Relaxed crystal structures

Nb5Si3 (I4/mcm), relaxed in r2SCAN+rVV10:
{"group": "I4/mcm", "cell": {"a": 6.574, "c": 11.857}, "sites": [["Nb", "4c", 0, 0, 0], ["Nb", "16l", 0.1663, 0.6663, 0.1489], ["Si", "4a", 0, 0, 0.25], ["Si", "8h", 0.3712, 0.8712, 0]]}

Nb5Pd2 (I4/mmm), relaxed in r2SCAN+rVV10:
{"group": "I4/mmm", "cell": {"a": 3.291, "c": 21.962}, "sites": [["Nb", "2a", 0, 0, 0], ["Nb", "4e", 0, 0, 0.1504], ["Nb", "4e", 0, 0, 0.4255], ["Pd", "4e", 0, 0, 0.2859]]}

Nb5Pd2 (Fmmm), relaxed in r2SCAN+rVV10:
{"group": "Fmmm", "cell": {"a": 3.48, "b": 4.35, "c": 31.089}, "sites": [["Nb", "4a", 0, 0, 0], ["Pd", "8i", 0, 0, 0.1444], ["Nb", "8i", 0, 0, 0.2866], ["Nb", "8i", 0, 0, 0.4244]]}

Nb5In2 (C2/m), relaxed in r2SCAN+rVV10:
{"group": "C2/m", "cell": {"a": 10.042, "b": 3.556, "c": 7.427, "beta": 96.49}, "sites": [["Nb", "2a", 0, 0, 0], ["Nb", "4i", 0.1481, 0, 0.4231], ["Nb", "4i", 0.302, 0, 0.8664], ["In", "4i", 0.4202, 0, 0.2836]]}

Nb5In2 (I4/mmm), relaxed in r2SCAN+rVV10:
{"group": "I4/mmm", "cell": {"a": 3.459, "c": 22.065}, "sites": [["Nb", "2a", 0, 0, 0], ["In", "4e", 0, 0, 0.1431], ["Nb", "4e", 0, 0, 0.2804], ["Nb", "4e", 0, 0, 0.4341]]}

Ta2Nb5 (I4/mmm), relaxed in r2SCAN+rVV10:
{"group": "I4/mmm", "cell": {"a": 3.29, "c": 23.099}, "sites": [["Nb", "2a", 0, 0, 0], ["Ta", "4e", 0, 0, 0.1429], ["Nb", "4e", 0, 0, 0.2853], ["Nb", "4e", 0, 0, 0.429]]}

Nb5Mo (C2/m), relaxed in r2SCAN+rVV10:
{"group": "C2/m", "cell": {"a": 9.823, "b": 4.631, "c": 5.558, "beta": 124.23}, "sites": [["Mo", "2a", 0, 0, 0], ["Nb", "2c", 0, 0, 0.5], ["Nb", "4i", 0.3401, 0, 0.0029], ["Nb", "4i", 0.327, 0, 0.4891]]}
